Relaxed structures from a DFT study of Pt(PF3)4 adsorbed on bare Cu(111)

They can include metastable forms and reference structures, such as a clean host or a free molecule. Learned potentials proposed many of the starting structures, and made any amorphous part.

A slab (64 Cu, 12 F, 4 P and 1 Pt atoms), relaxed in r2SCAN+rVV10 with the first 32 atoms held:
81
Lattice="10.07 0 0 -5.035 8.7209 0 0 0 27" pbc="T T F"
Cu 0 1.454 5
Cu 2.518 1.454 5
Cu 5.035 1.454 5
Cu 7.553 1.454 5
Cu -1.259 3.634 5
Cu 1.259 3.634 5
Cu 3.776 3.634 5
Cu 6.294 3.634 5
Cu -2.518 5.814 5
Cu 0 5.814 5
Cu 2.518 5.814 5
Cu 5.035 5.814 5
Cu -3.776 7.994 5
Cu -1.259 7.994 5
Cu 1.259 7.994 5
Cu 3.776 7.994 5
Cu 1.259 0.727 7.056
Cu 3.776 0.727 7.056
Cu 6.294 0.727 7.056
Cu 8.811 0.727 7.056
Cu 0 2.907 7.056
Cu 2.518 2.907 7.056
Cu 5.035 2.907 7.056
Cu 7.553 2.907 7.056
Cu -1.259 5.087 7.056
Cu 1.259 5.087 7.056
Cu 3.776 5.087 7.056
Cu 6.294 5.087 7.056
Cu -2.518 7.267 7.056
Cu 0 7.267 7.056
Cu 2.518 7.267 7.056
Cu 5.035 7.267 7.056
Cu 2.493 0.026 9.115
Cu 4.989 0.02 9.113
Cu 7.518 0.019 9.09
Cu 10.048 0.024 9.116
Cu 1.231 2.189 9.121
Cu 3.736 2.204 9.121
Cu 6.242 2.193 9.106
Cu 8.784 2.195 9.099
Cu -0.019 4.366 9.095
Cu 2.483 4.371 9.107
Cu 4.996 4.379 9.097
Cu 7.522 4.384 9.079
Cu -1.295 6.584 9.113
Cu 1.224 6.557 9.085
Cu 3.746 6.557 9.088
Cu 6.268 6.571 9.09
Cu -0.102 1.446 11.142
Cu 7.482 1.468 11.112
Cu -1.324 3.67 11.099
Cu 3.793 3.707 11.128
Cu 6.271 3.662 11.111
Cu -2.563 5.832 11.114
Cu -0.041 5.836 11.093
Cu 2.476 5.864 11.1
Cu 5.013 5.867 11.107
Cu -3.799 8.004 11.14
Cu 1.22 8.014 11.114
Cu 3.721 8.005 11.112
Cu 2.492 1.452 11.163
Cu 4.992 1.461 11.177
Cu 1.2 3.671 11.164
Cu -1.295 8.018 11.255
P 1.804 2.678 13.114
F 0.25 1.798 13.24
F 3.291 3.706 13.21
Pt 3.115 0.67 13.707
F -1.155 6.054 13.846
F 0.841 7.421 13.84
F 5.674 2.883 14.073
P -0.692 7.519 14.106
F 5.088 7.98 14.076
F 1.413 3.337 14.505
P 4.598 2.009 14.776
P -3.735 8.578 14.785
F 5.563 1.23 15.721
F -3.422 7.356 15.701
F -0.59 7.367 15.659
F 0.583 0.758 15.819
F 4.063 3.049 15.789

A slab (64 Cu, 12 F, 4 P and 1 Pt atoms), relaxed in r2SCAN+rVV10 with the first 32 atoms held:
81
Lattice="10.07 0 0 -5.035 8.7209 0 0 0 27" pbc="T T F"
Cu 0 1.454 5
Cu 2.518 1.454 5
Cu 5.035 1.454 5
Cu 7.553 1.454 5
Cu -1.259 3.634 5
Cu 1.259 3.634 5
Cu 3.776 3.634 5
Cu 6.294 3.634 5
Cu -2.518 5.814 5
Cu 0 5.814 5
Cu 2.518 5.814 5
Cu 5.035 5.814 5
Cu -3.776 7.994 5
Cu -1.259 7.994 5
Cu 1.259 7.994 5
Cu 3.776 7.994 5
Cu 1.259 0.727 7.056
Cu 3.776 0.727 7.056
Cu 6.294 0.727 7.056
Cu 8.811 0.727 7.056
Cu 0 2.907 7.056
Cu 2.518 2.907 7.056
Cu 5.035 2.907 7.056
Cu 7.553 2.907 7.056
Cu -1.259 5.087 7.056
Cu 1.259 5.087 7.056
Cu 3.776 5.087 7.056
Cu 6.294 5.087 7.056
Cu -2.518 7.267 7.056
Cu 0 7.267 7.056
Cu 2.518 7.267 7.056
Cu 5.035 7.267 7.056
Cu 2.497 0.01 9.132
Cu 5.001 0.005 9.105
Cu 7.491 0.009 9.115
Cu 10.043 0.024 9.101
Cu 1.228 2.194 9.124
Cu 3.746 2.176 9.116
Cu 6.264 2.196 9.086
Cu 8.789 2.195 9.119
Cu -0.021 4.376 9.092
Cu 2.486 4.373 9.1
Cu 5.019 4.373 9.079
Cu 7.541 4.375 9.105
Cu -1.301 6.551 9.101
Cu 1.22 6.56 9.095
Cu 3.744 6.562 9.078
Cu 6.269 6.572 9.123
Cu 5.036 1.49 11.138
Cu 7.512 1.472 11.113
Cu 1.284 3.672 11.13
Cu 3.778 3.677 11.106
Cu 6.253 3.655 11.1
Cu -2.613 5.845 11.141
Cu -0.046 5.839 11.095
Cu 2.498 5.849 11.099
Cu 4.968 5.832 11.1
Cu 3.714 8.002 11.096
Cu -0.09 1.478 11.156
Cu 2.549 1.513 11.155
Cu -1.266 3.632 11.156
Cu -3.853 7.977 11.166
Cu -1.313 7.982 11.183
Cu 1.231 7.969 11.231
F 1.266 0.796 12.552
P 5.128 0.63 13.147
P -0.734 4.675 13.124
F 0.92 4.051 13.227
F -2.525 5.097 13.165
Pt -0.193 7.061 13.479
F 6.401 1.136 13.956
F 4.061 1.396 14.044
F 2.929 5.953 14.023
F -3.438 7.409 14.327
F -1.009 3.907 14.477
P 1.64 6.541 14.673
P -1.99 7.231 14.839
F 2.301 7.681 15.49
F 1.456 5.498 15.805
F -2.211 6.057 15.822
F -1.952 8.39 15.866

A slab (64 Cu, 12 F, 4 P and 1 Pt atoms), relaxed in r2SCAN+rVV10 with the first 32 atoms held:
81
Lattice="10.07 0 0 -5.035 8.7209 0 0 0 27" pbc="T T F"
Cu 0 1.454 5
Cu 2.518 1.454 5
Cu 5.035 1.454 5
Cu 7.553 1.454 5
Cu -1.259 3.634 5
Cu 1.259 3.634 5
Cu 3.776 3.634 5
Cu 6.294 3.634 5
Cu -2.518 5.814 5
Cu 0 5.814 5
Cu 2.518 5.814 5
Cu 5.035 5.814 5
Cu -3.776 7.994 5
Cu -1.259 7.994 5
Cu 1.259 7.994 5
Cu 3.776 7.994 5
Cu 1.259 0.727 7.056
Cu 3.776 0.727 7.056
Cu 6.294 0.727 7.056
Cu 8.811 0.727 7.056
Cu 0 2.907 7.056
Cu 2.518 2.907 7.056
Cu 5.035 2.907 7.056
Cu 7.553 2.907 7.056
Cu -1.259 5.087 7.056
Cu 1.259 5.087 7.056
Cu 3.776 5.087 7.056
Cu 6.294 5.087 7.056
Cu -2.518 7.267 7.056
Cu 0 7.267 7.056
Cu 2.518 7.267 7.056
Cu 5.035 7.267 7.056
Cu -0.008 0.015 9.144
Cu 2.487 0.014 9.139
Cu 4.984 0.005 9.108
Cu 7.523 0.018 9.084
Cu 1.226 2.194 9.117
Cu 3.73 2.185 9.095
Cu 6.268 2.204 9.073
Cu 8.796 2.192 9.106
Cu -0.024 4.375 9.112
Cu 2.473 4.372 9.105
Cu 5 4.377 9.067
Cu 7.518 4.413 9.114
Cu -1.302 6.569 9.11
Cu 1.221 6.565 9.086
Cu 3.749 6.555 9.078
Cu 6.268 6.566 9.106
Cu 2.51 1.473 11.142
Cu 5.014 1.489 11.078
Cu 7.505 1.482 11.109
Cu 6.254 3.646 11.097
Cu -1.319 3.669 11.107
Cu 3.734 3.654 11.079
Cu -0.036 5.846 11.12
Cu 2.453 5.844 11.111
Cu 4.939 5.799 11.078
Cu 1.227 8.023 11.101
Cu 3.72 8.016 11.111
Cu -0.079 1.464 11.179
Cu 1.214 3.697 11.177
Cu -2.519 5.851 11.224
Cu -3.799 8.011 11.215
Cu -1.272 8.031 11.241
F 1.234 2.181 12.648
P 5.699 6.013 13.062
F 4.494 1.449 13.736
Pt -2.495 7.317 13.668
F 0.848 8.181 13.787
F 5.914 4.648 13.889
P -0.632 8.634 13.989
F 4.568 6.551 14.069
F -1.427 4.182 14.171
F -0.148 0.525 14.33
P 1.226 0.033 14.836
P -1.565 5.591 14.804
F 1.853 1.371 15.299
F -0.099 5.775 15.29
F 4.517 0.03 15.555
F -2.219 5.173 16.148
F -4.264 8.216 16.223

A slab (64 Cu, 12 F, 4 P and 1 Pt atoms), relaxed in rev-vdW-DF2 with the first 32 atoms held:
81
Lattice="10.204 0 0 -5.102 8.8369 0 0 0 27.3591" pbc="T T F"
Cu 0 1.473 5.066
Cu 2.551 1.473 5.066
Cu 5.102 1.473 5.066
Cu 7.653 1.473 5.066
Cu -1.276 3.682 5.066
Cu 1.276 3.682 5.066
Cu 3.826 3.682 5.066
Cu 6.378 3.682 5.066
Cu -2.551 5.891 5.066
Cu 0 5.891 5.066
Cu 2.551 5.891 5.066
Cu 5.102 5.891 5.066
Cu -3.826 8.1 5.066
Cu -1.276 8.1 5.066
Cu 1.276 8.1 5.066
Cu 3.826 8.1 5.066
Cu 1.276 0.737 7.15
Cu 3.826 0.737 7.15
Cu 6.378 0.737 7.15
Cu 8.928 0.737 7.15
Cu 0 2.946 7.15
Cu 2.551 2.946 7.15
Cu 5.102 2.946 7.15
Cu 7.653 2.946 7.15
Cu -1.276 5.155 7.15
Cu 1.276 5.155 7.15
Cu 3.826 5.155 7.15
Cu 6.378 5.155 7.15
Cu -2.551 7.364 7.15
Cu 0 7.364 7.15
Cu 2.552 7.364 7.15
Cu 5.102 7.364 7.15
Cu 2.528 0.025 9.234
Cu 5.056 0.018 9.23
Cu 7.621 0.018 9.208
Cu 10.184 0.022 9.233
Cu 1.253 2.216 9.243
Cu 3.787 2.231 9.241
Cu 6.329 2.222 9.22
Cu 8.904 2.224 9.216
Cu -0.014 4.421 9.214
Cu 2.52 4.427 9.227
Cu 5.066 4.436 9.215
Cu 7.625 4.441 9.196
Cu 1.244 6.643 9.202
Cu 3.8 6.642 9.206
Cu -1.309 6.671 9.231
Cu 6.354 6.657 9.208
Cu -1.335 3.718 11.245
Cu -0.036 5.914 11.237
Cu 2.513 5.94 11.246
Cu -0.098 1.461 11.278
Cu 2.537 1.458 11.319
Cu 5.067 1.478 11.315
Cu 7.587 1.486 11.26
Cu 1.224 3.717 11.311
Cu 6.361 3.708 11.257
Cu 3.851 3.75 11.271
Cu -2.59 5.91 11.259
Cu 5.084 5.941 11.257
Cu -3.846 8.108 11.29
Cu 1.239 8.12 11.258
Cu 3.775 8.108 11.26
Cu -1.311 8.126 11.409
P 1.822 2.709 13.291
F 0.236 1.834 13.406
F 3.344 3.728 13.381
Pt 3.098 0.682 13.929
F -1.298 6.135 14.061
F 0.755 7.463 14.056
F 5.743 2.852 14.326
P -0.792 7.603 14.337
F 5.095 8.104 14.328
F 1.414 3.408 14.679
P 4.609 2.019 15.03
P -3.856 8.739 15.037
F -0.686 7.44 15.904
F 5.541 1.22 16.022
F 4.082 3.105 16.028
F -3.547 7.535 16.01
F 0.512 0.843 16.05

A slab (64 Cu, 12 F, 4 P and 1 Pt atoms), relaxed in vdW-DF2 with the first 32 atoms held:
81
Lattice="10.6168 0 0 -5.3084 9.1944 0 0 0 28.4661" pbc="T T F"
Cu 0 1.533 5.271
Cu 2.655 1.533 5.271
Cu 5.308 1.533 5.271
Cu 7.963 1.533 5.271
Cu -1.327 3.831 5.271
Cu 1.327 3.831 5.271
Cu 3.981 3.831 5.271
Cu 6.636 3.831 5.271
Cu -2.655 6.13 5.271
Cu 0 6.13 5.271
Cu 2.655 6.13 5.271
Cu 5.308 6.13 5.271
Cu -3.981 8.428 5.271
Cu -1.327 8.428 5.271
Cu 1.327 8.428 5.271
Cu 3.981 8.428 5.271
Cu 1.327 0.766 7.439
Cu 3.981 0.766 7.439
Cu 6.636 0.766 7.439
Cu 9.289 0.766 7.439
Cu 0 3.065 7.439
Cu 2.655 3.065 7.439
Cu 5.308 3.065 7.439
Cu 7.963 3.065 7.439
Cu -1.327 5.363 7.439
Cu 1.327 5.363 7.439
Cu 3.981 5.363 7.439
Cu 6.636 5.363 7.439
Cu -2.655 7.662 7.439
Cu 0 7.662 7.439
Cu 2.655 7.662 7.439
Cu 5.308 7.662 7.439
Cu -0.004 0.014 9.588
Cu 2.627 0.01 9.575
Cu 5.286 0.037 9.596
Cu 7.955 0.009 9.569
Cu -1.315 2.304 9.587
Cu 1.315 2.328 9.642
Cu 3.952 2.311 9.64
Cu 6.601 2.314 9.594
Cu 0.015 4.598 9.596
Cu 2.634 4.589 9.625
Cu 5.289 4.599 9.592
Cu 7.929 4.598 9.584
Cu -1.339 6.899 9.557
Cu 1.312 6.901 9.564
Cu 3.965 6.902 9.567
Cu 6.621 6.916 9.581
Cu 2.656 1.456 11.734
Cu 7.958 1.522 11.674
Cu -1.337 3.854 11.691
Cu 3.893 3.937 11.744
Cu 6.709 3.906 11.724
Cu -2.653 6.149 11.711
Cu -0.032 6.182 11.726
Cu 2.638 6.204 11.724
Cu 5.29 6.173 11.695
Cu -1.344 8.396 11.691
Cu 1.324 8.423 11.718
Cu 3.953 8.421 11.714
Cu 5.306 1.415 11.768
Cu -0.085 1.497 11.764
Cu -4.011 8.369 11.794
Cu 1.297 3.985 11.878
F 5.298 3.067 13.13
Pt 1.295 0.826 13.996
P 1.329 3.21 14.034
F 3.347 8.962 14.746
F 7.734 2.731 14.773
F 6.858 5.006 14.856
F 2.561 3.731 14.969
F 0.121 3.779 14.968
F -1.61 7.684 14.965
F 4.532 0.756 15.106
P -2.174 9.173 15.164
P 10.126 0.087 15.31
P 6.675 3.6 15.653
F 5.032 7.933 16.147
F 9.698 1.04 16.512
F -2.343 9.134 16.753
F 7.68 3.94 16.871

The free adsorbate (12 F, 4 P and 1 Pt atoms), relaxed in rev-vdW-DF2:
17
pbc="F F F"
Pt 0 -0.001 -0.001
F -1.018 -3.109 0.557
P -1.511 -1.621 0.385
F -2.646 -1.882 -0.677
F -2.419 -1.535 1.671
F -1.119 1.31 2.833
P -0.088 1.515 1.658
F 1.199 1.775 2.531
F -0.433 3.014 1.314
F 2.232 -2.453 0.12
P 2.06 -0.899 -0.085
F 2.911 -0.751 -1.404
F 3.153 -0.415 0.943
F -1.697 0.51 -2.805
P -0.462 1.004 -1.959
F -0.781 2.548 -1.974
F 0.619 0.987 -3.107

The free adsorbate (12 F, 4 P and 1 Pt atoms), relaxed in vdW-DF2:
17
pbc="F F F"
Pt 0 0.001 -0.001
F -1.047 -3.174 0.598
P -1.556 -1.675 0.394
F -2.685 -1.963 -0.698
F -2.5 -1.576 1.678
F -1.161 1.352 2.89
P -0.095 1.557 1.719
F 1.198 1.797 2.624
F -0.422 3.082 1.377
F 2.313 -2.487 0.159
P 2.129 -0.921 -0.092
F 2.969 -0.806 -1.445
F 3.249 -0.394 0.917
F -1.762 0.578 -2.85
P -0.477 1.04 -2.022
F -0.745 2.614 -2.041
F 0.593 0.975 -3.205

A slab (64 Cu, 12 F, 4 P and 1 Pt atoms), relaxed in rev-vdW-DF2 with the first 32 atoms held:
81
Lattice="10.204 0 0 -5.102 8.8369 0 0 0 27.3591" pbc="T T F"
Cu 0 1.473 5.066
Cu 2.551 1.473 5.066
Cu 5.102 1.473 5.066
Cu 7.653 1.473 5.066
Cu -1.276 3.682 5.066
Cu 1.276 3.682 5.066
Cu 3.826 3.682 5.066
Cu 6.378 3.682 5.066
Cu -2.551 5.891 5.066
Cu 0 5.891 5.066
Cu 2.551 5.891 5.066
Cu 5.102 5.891 5.066
Cu -3.826 8.1 5.066
Cu -1.276 8.1 5.066
Cu 1.276 8.1 5.066
Cu 3.826 8.1 5.066
Cu 1.276 0.737 7.15
Cu 3.826 0.737 7.15
Cu 6.378 0.737 7.15
Cu 8.928 0.737 7.15
Cu 0 2.946 7.15
Cu 2.551 2.946 7.15
Cu 5.102 2.946 7.15
Cu 7.653 2.946 7.15
Cu -1.276 5.155 7.15
Cu 1.276 5.155 7.15
Cu 3.826 5.155 7.15
Cu 6.378 5.155 7.15
Cu -2.551 7.364 7.15
Cu 0 7.364 7.15
Cu 2.552 7.364 7.15
Cu 5.102 7.364 7.15
Cu 5.051 0.001 9.225
Cu 7.626 0.016 9.2
Cu 1.245 2.222 9.237
Cu 3.781 2.212 9.212
Cu 6.354 2.23 9.189
Cu 8.916 2.219 9.223
Cu -0.022 4.429 9.229
Cu 2.509 4.427 9.224
Cu 5.071 4.434 9.187
Cu -2.582 4.471 9.232
Cu 1.241 6.649 9.203
Cu 3.803 6.64 9.197
Cu -1.317 6.654 9.229
Cu 6.356 6.652 9.23
Cu -0.003 0.013 9.262
Cu 2.523 0.013 9.256
Cu 5.085 1.502 11.22
Cu 3.79 3.697 11.225
Cu 6.344 3.689 11.239
Cu 5.01 5.871 11.225
Cu 1.245 8.126 11.242
Cu -0.078 1.477 11.323
Cu 2.553 1.486 11.288
Cu 7.609 1.497 11.257
Cu -1.333 3.716 11.252
Cu 1.237 3.746 11.322
Cu -0.031 5.921 11.267
Cu 2.491 5.92 11.257
Cu 3.774 8.12 11.255
Cu -2.542 5.928 11.377
Cu -3.838 8.118 11.365
Cu -1.291 8.13 11.392
F 1.244 2.216 12.808
P 5.748 6.127 13.245
Pt -2.565 7.423 13.868
F 4.54 1.458 13.959
F 0.826 8.279 14.01
F 5.949 4.748 14.087
F 4.591 6.684 14.242
P -0.668 8.743 14.219
F -1.508 4.243 14.427
F -0.169 0.56 14.593
P 1.223 0.046 15.082
P -1.643 5.677 15.051
F -0.16 5.853 15.549
F 1.867 1.396 15.554
F 4.542 0.018 15.802
F -2.315 5.277 16.414
F -4.32 8.327 16.485

A slab (64 Cu, 12 F, 4 P and 1 Pt atoms), relaxed in vdW-DF2 with the first 32 atoms held:
81
Lattice="10.6168 0 0 -5.3084 9.1944 0 0 0 28.4661" pbc="T T F"
Cu 0 1.533 5.271
Cu 2.655 1.533 5.271
Cu 5.308 1.533 5.271
Cu 7.963 1.533 5.271
Cu -1.327 3.831 5.271
Cu 1.327 3.831 5.271
Cu 3.981 3.831 5.271
Cu 6.636 3.831 5.271
Cu -2.655 6.13 5.271
Cu 0 6.13 5.271
Cu 2.655 6.13 5.271
Cu 5.308 6.13 5.271
Cu -3.981 8.428 5.271
Cu -1.327 8.428 5.271
Cu 1.327 8.428 5.271
Cu 3.981 8.428 5.271
Cu 1.327 0.766 7.439
Cu 3.981 0.766 7.439
Cu 6.636 0.766 7.439
Cu 9.289 0.766 7.439
Cu 0 3.065 7.439
Cu 2.655 3.065 7.439
Cu 5.308 3.065 7.439
Cu 7.963 3.065 7.439
Cu -1.327 5.363 7.439
Cu 1.327 5.363 7.439
Cu 3.981 5.363 7.439
Cu 6.636 5.363 7.439
Cu -2.655 7.662 7.439
Cu 0 7.662 7.439
Cu 2.655 7.662 7.439
Cu 5.308 7.662 7.439
Cu 6.623 2.315 9.549
Cu 0.013 0.008 9.643
Cu 2.628 0.012 9.61
Cu 7.941 0.011 9.562
Cu -1.326 2.298 9.601
Cu 1.304 2.305 9.62
Cu 3.945 2.298 9.577
Cu -2.673 4.638 9.591
Cu -0.008 4.591 9.603
Cu 2.618 4.591 9.6
Cu 5.291 4.623 9.573
Cu -1.355 6.911 9.578
Cu 1.307 6.913 9.566
Cu 3.978 6.897 9.581
Cu 6.612 6.913 9.629
Cu -0.038 9.191 9.584
Cu 2.717 1.529 11.732
Cu 5.319 1.546 11.677
Cu 7.92 1.546 11.724
Cu 3.97 3.83 11.676
Cu 6.627 3.818 11.69
Cu -1.378 3.859 11.718
Cu -0.01 6.149 11.724
Cu 2.596 6.154 11.707
Cu 1.301 8.443 11.711
Cu 3.919 8.449 11.689
Cu -0.11 1.504 11.793
Cu 1.306 3.92 11.805
Cu 5.217 6.085 11.752
Cu -2.601 6.152 11.786
Cu -3.937 8.448 11.823
Cu -1.331 8.43 11.783
F 1.307 2.249 13.238
P 5.729 6.479 13.915
F 4.423 1.509 14.598
Pt -3.007 7.806 14.634
F 5.866 5.101 14.806
F 4.473 7.099 14.778
F 0.448 8.648 14.753
P -1.04 9.168 15.006
F 10.151 0.8 15.117
F -1.875 4.592 15.183
P 0.881 0.247 15.758
P -2.08 6.002 15.9
F 1.543 1.616 16.232
F -0.594 6.197 16.459
F 4.404 0.185 16.588
F -2.785 5.488 17.234
F -5.022 8.962 17.16
